Relaxed structures from a DFT study of Mo(C6H6)2 adsorbed on bare β-Mo2N(001)

They can include metastable forms and reference structures, such as a clean host or a free molecule. Learned potentials proposed many of the starting structures, and made any amorphous part.

A slab (C12H12Mo65N32), relaxed in r2SCAN+rVV10 with the first 48 atoms held:
121
Lattice="12.0144 0 0 0 12.0144 0 0 0 27" pbc="T T F"
Mo 3.004 0 5
Mo 9.011 0 5
Mo 0 3.004 5
Mo 6.007 3.004 5
Mo 3.004 6.007 5
Mo 9.011 6.007 5
Mo 0 9.011 5
Mo 6.007 9.011 5
N 4.505 1.502 5.111
N 10.513 1.502 5.111
N 1.502 4.505 5.111
N 7.509 4.505 5.111
N 4.505 7.509 5.111
N 10.513 7.509 5.111
N 1.502 10.513 5.111
N 7.509 10.513 5.111
Mo 0 0 5.221
Mo 6.007 0 5.221
Mo 3.004 3.004 5.221
Mo 9.011 3.004 5.221
Mo 0 6.007 5.221
Mo 6.007 6.007 5.221
Mo 3.004 9.011 5.221
Mo 9.011 9.011 5.221
Mo 1.502 1.502 6.975
Mo 7.509 1.502 6.975
Mo 4.505 4.505 6.975
Mo 10.513 4.505 6.975
Mo 1.502 7.509 6.975
Mo 7.509 7.509 6.975
Mo 4.505 10.513 6.975
Mo 10.513 10.513 6.975
N 3.004 0 7.085
N 9.011 0 7.085
N 0 3.004 7.085
N 6.007 3.004 7.085
N 3.004 6.007 7.085
N 9.011 6.007 7.085
N 0 9.011 7.085
N 6.007 9.011 7.085
Mo 4.505 1.502 7.196
Mo 10.513 1.502 7.196
Mo 1.502 4.505 7.196
Mo 7.509 4.505 7.196
Mo 4.505 7.509 7.196
Mo 10.513 7.509 7.196
Mo 1.502 10.513 7.196
Mo 7.509 10.513 7.196
N 7.497 1.509 9.038
N 4.517 10.505 9.038
Mo 0 0 9.066
Mo 6.007 0 9.142
N 1.488 1.49 9.109
N 4.487 4.505 9.074
N 10.507 4.497 9.068
N 1.508 7.517 9.068
N 7.528 7.51 9.074
N 10.526 10.524 9.108
Mo 2.962 2.985 9.195
Mo 8.962 3.022 9.151
Mo 0 6.007 9.176
Mo 6.007 6.007 9.166
Mo 3.053 8.992 9.15
Mo 9.052 9.029 9.194
Mo 3.019 0.021 9.257
Mo 0.023 3.048 9.295
Mo 6.03 3.053 9.272
Mo 3.007 6.008 9.296
Mo 9.007 6.006 9.296
Mo 5.984 8.96 9.272
Mo 11.991 8.966 9.295
Mo 8.995 11.994 9.257
Mo 4.498 1.449 10.974
Mo 1.484 4.509 10.96
Mo 7.484 4.525 10.966
Mo 10.554 4.536 11.047
Mo 1.46 7.477 11.046
Mo 4.53 7.489 10.966
Mo 10.531 7.505 10.959
Mo 7.516 10.565 10.973
N 0 -0.001 11.113
Mo 7.623 1.51 11.054
Mo 10.456 1.453 11.111
Mo 4.551 4.537 11.054
Mo 7.463 7.477 11.054
Mo 4.392 10.503 11.054
Mo 1.559 10.56 11.11
N 6.007 0 11.242
Mo 1.733 1.501 11.188
Mo 10.281 10.512 11.187
N 8.994 3.139 11.288
N 3.02 8.875 11.287
N 8.962 8.865 11.35
N 3.051 3.148 11.351
N 0 6.007 11.396
N 6.007 6.007 11.399
C 3.119 0.728 12.792
C 8.899 0.745 12.769
C 3.115 11.267 12.769
C 8.894 11.284 12.791
H 4.126 1.204 13.014
H 7.887 10.808 13.012
H 7.925 1.242 13.097
H 4.089 10.77 13.096
Mo 0 12.012 13.177
C 10.037 1.388 13.478
C 1.977 10.622 13.476
C 2.04 1.369 13.579
H 9.984 2.471 13.561
H 2.03 9.538 13.558
C 9.973 10.64 13.578
H 2.116 2.445 13.713
H 9.896 9.564 13.71
C 1.469 0.661 14.698
C 10.563 0.74 14.659
C 1.45 11.268 14.659
C 10.544 11.347 14.697
H 10.869 1.329 15.515
H 1.145 10.678 15.513
H 1.156 1.202 15.582
H 10.857 10.804 15.58

A slab (C12H12Mo65N32), relaxed in r2SCAN+rVV10 with the first 48 atoms held:
121
Lattice="12.0144 0 0 0 12.0144 0 0 0 27" pbc="T T F"
Mo 3.004 0 5
Mo 9.011 0 5
Mo 0 3.004 5
Mo 6.007 3.004 5
Mo 3.004 6.007 5
Mo 9.011 6.007 5
Mo 0 9.011 5
Mo 6.007 9.011 5
N 4.505 1.502 5.111
N 10.513 1.502 5.111
N 1.502 4.505 5.111
N 7.509 4.505 5.111
N 4.505 7.509 5.111
N 10.513 7.509 5.111
N 1.502 10.513 5.111
N 7.509 10.513 5.111
Mo 0 0 5.221
Mo 6.007 0 5.221
Mo 3.004 3.004 5.221
Mo 9.011 3.004 5.221
Mo 0 6.007 5.221
Mo 6.007 6.007 5.221
Mo 3.004 9.011 5.221
Mo 9.011 9.011 5.221
Mo 1.502 1.502 6.975
Mo 7.509 1.502 6.975
Mo 4.505 4.505 6.975
Mo 10.513 4.505 6.975
Mo 1.502 7.509 6.975
Mo 7.509 7.509 6.975
Mo 4.505 10.513 6.975
Mo 10.513 10.513 6.975
N 3.004 0 7.085
N 9.011 0 7.085
N 0 3.004 7.085
N 6.007 3.004 7.085
N 3.004 6.007 7.085
N 9.011 6.007 7.085
N 0 9.011 7.085
N 6.007 9.011 7.085
Mo 4.505 1.502 7.196
Mo 10.513 1.502 7.196
Mo 1.502 4.505 7.196
Mo 7.509 4.505 7.196
Mo 4.505 7.509 7.196
Mo 10.513 7.509 7.196
Mo 1.502 10.513 7.196
Mo 7.509 10.513 7.196
N 7.494 1.512 9.026
N 4.514 10.511 9.025
Mo 0.004 0.009 9.077
Mo 6.007 0.001 9.13
N 1.494 1.502 9.066
Mo 8.956 3.015 9.149
N 4.495 4.496 9.083
N 10.512 4.521 9.067
N 1.513 7.53 9.073
N 7.507 7.508 9.063
Mo 9.023 9.008 9.131
N 10.529 10.523 9.137
Mo 2.961 2.975 9.207
Mo 0.006 6.023 9.178
Mo 6.012 5.992 9.171
Mo 3.026 9.018 9.177
Mo 3.02 0.017 9.252
Mo 9.046 0.036 9.294
Mo 0.023 3.027 9.289
Mo 6.048 3.031 9.292
Mo 3.009 6.006 9.297
Mo 9.005 6.002 9.295
Mo 5.95 8.94 9.258
Mo 11.972 8.976 9.309
Mo 4.485 1.449 10.974
Mo 10.557 1.537 10.999
Mo 1.498 4.523 10.964
Mo 7.517 4.5 10.97
Mo 10.548 4.498 11.039
Mo 4.534 7.474 10.969
Mo 7.458 7.487 11.042
Mo 10.532 7.508 10.951
Mo 7.469 10.532 10.981
N 0.124 0.033 11.14
Mo 7.659 1.491 11.119
Mo 4.559 4.555 11.065
Mo 1.451 7.46 11.053
Mo 4.42 10.52 11.051
Mo 1.579 10.554 11.124
N 6.007 0.032 11.214
Mo 1.739 1.526 11.192
Mo 10.271 10.524 11.214
N 9.033 3.064 11.324
N 3.042 8.854 11.291
N 8.988 8.9 11.279
N 3.069 3.172 11.352
N 6.049 5.993 11.403
N 11.992 5.987 11.392
C 3.106 0.735 12.808
C 3.092 11.275 12.772
C 8.487 11.232 12.861
H 4.125 1.209 12.989
H 7.533 10.583 12.966
H 4.088 10.771 13.042
Mo 11.287 0.044 13.062
C 8.247 0.675 13.103
C 1.984 10.576 13.403
C 2.044 1.435 13.51
H 2.134 9.525 13.627
H 9.651 9.537 13.635
C 9.585 10.622 13.63
H 7.352 0.813 13.735
C 9.488 1.294 13.711
H 9.523 2.379 13.714
H 2.212 2.47 13.782
C 1.129 11.297 14.313
C 1.153 0.683 14.355
C 10.107 11.27 14.811
C 10.05 0.654 14.865
H 0.677 10.739 15.121
H 0.695 1.205 15.185
H 10.54 10.677 15.607
H 10.485 1.2 15.696

A slab (C12H12Mo65N32), relaxed in rev-vdW-DF2 with the first 48 atoms held:
121
Lattice="12.0456 0 0 0 12.0456 0 0 0 27.0702" pbc="T T F"
Mo 3.012 0 5.013
Mo 9.034 0 5.013
Mo 0 3.012 5.013
Mo 6.023 3.012 5.013
Mo 3.012 6.023 5.013
Mo 9.034 6.023 5.013
Mo 0 9.034 5.013
Mo 6.023 9.034 5.013
N 4.517 1.506 5.124
N 10.54 1.506 5.124
N 1.506 4.517 5.124
N 7.529 4.517 5.124
N 4.517 7.529 5.124
N 10.54 7.529 5.124
N 1.506 10.54 5.124
N 7.529 10.54 5.124
Mo 0 0 5.235
Mo 6.023 0 5.235
Mo 3.012 3.012 5.235
Mo 9.034 3.012 5.235
Mo 0 6.023 5.235
Mo 6.023 6.023 5.235
Mo 3.012 9.034 5.235
Mo 9.034 9.034 5.235
Mo 1.506 1.506 6.993
Mo 7.529 1.506 6.993
Mo 4.517 4.517 6.993
Mo 10.54 4.517 6.993
Mo 1.506 7.529 6.993
Mo 7.529 7.529 6.993
Mo 4.517 10.54 6.993
Mo 10.54 10.54 6.993
N 3.012 0 7.103
N 9.034 0 7.103
N 0 3.012 7.103
N 6.023 3.012 7.103
N 3.012 6.023 7.103
N 9.034 6.023 7.103
N 0 9.034 7.103
N 6.023 9.034 7.103
Mo 4.517 1.506 7.215
Mo 10.54 1.506 7.215
Mo 1.506 4.517 7.215
Mo 7.529 4.517 7.215
Mo 4.517 7.529 7.215
Mo 10.54 7.529 7.215
Mo 1.506 10.54 7.215
Mo 7.529 10.54 7.215
Mo 0 0 9.113
N 1.494 1.497 9.125
N 7.519 1.512 9.063
N 4.502 4.518 9.099
N 10.536 4.51 9.093
N 1.509 7.536 9.093
N 7.543 7.527 9.099
N 4.527 10.533 9.063
N 10.551 10.549 9.124
Mo 6.023 0 9.182
Mo 2.978 2.996 9.212
Mo 8.994 3.03 9.173
Mo 0 6.023 9.198
Mo 6.023 6.023 9.192
Mo 3.051 9.016 9.173
Mo 9.068 9.049 9.211
Mo 3.025 0.021 9.276
Mo 0.023 3.049 9.31
Mo 6.044 3.055 9.291
Mo 3.014 6.024 9.317
Mo 9.032 6.021 9.317
Mo 6.001 8.989 9.291
Mo 12.022 8.997 9.31
Mo 9.02 12.025 9.276
Mo 4.501 1.462 11.016
Mo 1.49 4.526 11.001
Mo 7.506 4.535 11.008
Mo 4.539 7.51 11.008
Mo 10.556 7.519 11
Mo 7.543 10.583 11.015
Mo 7.622 1.501 11.085
Mo 4.562 4.548 11.088
Mo 10.582 4.548 11.081
Mo 1.464 7.497 11.081
Mo 7.483 7.496 11.088
Mo 4.422 10.544 11.084
N -0.001 0 11.158
Mo 1.715 1.492 11.214
Mo 10.468 1.458 11.158
Mo 1.577 10.588 11.158
Mo 10.329 10.553 11.213
N 6.023 0 11.288
N 9.015 3.134 11.307
N 3.03 8.911 11.307
N 3.048 3.144 11.36
N 0 6.023 11.417
N 6.023 6.023 11.418
N 8.997 8.901 11.359
C 3.127 0.732 12.824
C 8.918 0.745 12.807
C 3.124 11.298 12.807
C 8.916 11.31 12.823
H 4.141 1.217 13.053
H 7.934 1.242 13.132
H 4.108 10.799 13.132
H 7.902 10.826 13.051
Mo 12.044 12.044 13.209
C 10.048 1.394 13.528
C 1.994 10.648 13.526
C 2.048 1.379 13.613
H 9.993 2.485 13.618
H 2.049 9.557 13.615
C 9.994 10.662 13.61
H 2.122 2.464 13.742
H 9.921 9.577 13.738
C 1.47 0.672 14.733
C 10.587 0.736 14.702
C 1.454 11.304 14.7
C 10.571 11.368 14.732
H 1.152 1.221 15.621
H 10.899 1.324 15.567
H 1.141 10.715 15.564
H 10.889 10.818 15.619

A slab (C12H12Mo65N32), relaxed in vdW-DF2 with the first 48 atoms held:
121
Lattice="12.3616 0 0 0 12.3616 0 0 0 27.7803" pbc="T T F"
Mo 3.091 0 5.144
Mo 9.271 0 5.144
Mo 0 3.091 5.144
Mo 6.181 3.091 5.144
Mo 3.091 6.181 5.144
Mo 9.271 6.181 5.144
Mo 0 9.271 5.144
Mo 6.181 9.271 5.144
N 4.635 1.545 5.259
N 10.817 1.545 5.259
N 1.545 4.635 5.259
N 7.726 4.635 5.259
N 4.635 7.726 5.259
N 10.817 7.726 5.259
N 1.545 10.817 5.259
N 7.726 10.817 5.259
Mo 0 0 5.372
Mo 6.181 0 5.372
Mo 3.091 3.091 5.372
Mo 9.271 3.091 5.372
Mo 0 6.181 5.372
Mo 6.181 6.181 5.372
Mo 3.091 9.271 5.372
Mo 9.271 9.271 5.372
Mo 1.545 1.545 7.177
Mo 7.726 1.545 7.177
Mo 4.635 4.635 7.177
Mo 10.817 4.635 7.177
Mo 1.545 7.726 7.177
Mo 7.726 7.726 7.177
Mo 4.635 10.817 7.177
Mo 10.817 10.817 7.177
N 3.091 0 7.29
N 9.271 0 7.29
N 0 3.091 7.29
N 6.181 3.091 7.29
N 3.091 6.181 7.29
N 9.271 6.181 7.29
N 0 9.271 7.29
N 6.181 9.271 7.29
Mo 4.635 1.545 7.404
Mo 10.817 1.545 7.404
Mo 1.545 4.635 7.404
Mo 7.726 4.635 7.404
Mo 4.635 7.726 7.404
Mo 10.817 7.726 7.404
Mo 1.545 10.817 7.404
Mo 7.726 10.817 7.404
Mo 0 0 9.312
N 7.712 1.556 9.309
N 4.614 4.635 9.348
N 10.808 4.623 9.349
N 1.554 7.739 9.349
N 7.748 7.727 9.348
N 4.65 10.806 9.309
Mo 6.181 0 9.359
N 1.528 1.535 9.405
Mo 9.212 3.119 9.428
Mo 0 6.181 9.444
Mo 6.181 6.181 9.426
Mo 3.15 9.242 9.429
N 10.834 10.827 9.405
Mo 3.104 0.026 9.549
Mo 3.051 3.073 9.472
Mo 9.311 9.288 9.472
Mo 9.258 12.336 9.549
Mo 0.036 3.14 9.612
Mo 6.211 3.148 9.568
Mo 3.095 6.183 9.597
Mo 9.267 6.179 9.597
Mo 6.151 9.214 9.568
Mo 12.325 9.222 9.612
Mo 4.661 1.476 11.282
Mo 1.522 4.637 11.306
Mo 7.697 4.663 11.31
Mo 4.664 7.699 11.31
Mo 10.84 7.725 11.306
Mo 7.701 10.886 11.282
N 0 0 11.417
Mo 7.893 1.595 11.378
Mo 4.685 4.667 11.389
Mo 10.867 4.671 11.388
Mo 1.494 7.691 11.388
Mo 7.676 7.695 11.389
Mo 4.469 10.767 11.378
N 6.181 0 11.501
Mo 10.773 1.487 11.459
Mo 1.84 1.564 11.549
Mo 10.522 10.798 11.549
Mo 1.589 10.874 11.459
N 9.273 3.255 11.63
N 3.088 9.107 11.63
N 3.163 3.258 11.691
N 0 6.181 11.728
N 6.181 6.181 11.723
N 9.199 9.104 11.69
C 3.268 0.732 13.249
C 9.116 0.758 13.225
C 3.246 11.604 13.225
C 9.094 11.631 13.249
H 4.278 1.191 13.413
H 8.084 11.171 13.413
Mo 0 0 13.502
H 8.136 1.253 13.493
H 4.226 11.109 13.493
C 2.222 1.409 14.037
C 10.234 1.407 13.951
H 10.186 2.486 14.043
H 2.175 9.876 14.043
C 2.128 10.956 13.951
C 10.14 10.954 14.037
H 2.321 2.479 14.177
H 10.042 9.883 14.177
C 1.53 0.696 15.085
C 10.85 0.722 15.065
C 1.512 11.64 15.065
C 10.832 11.667 15.085
H 1.164 1.243 15.944
H 11.221 1.291 15.907
H 1.142 11.072 15.908
H 11.197 11.119 15.944
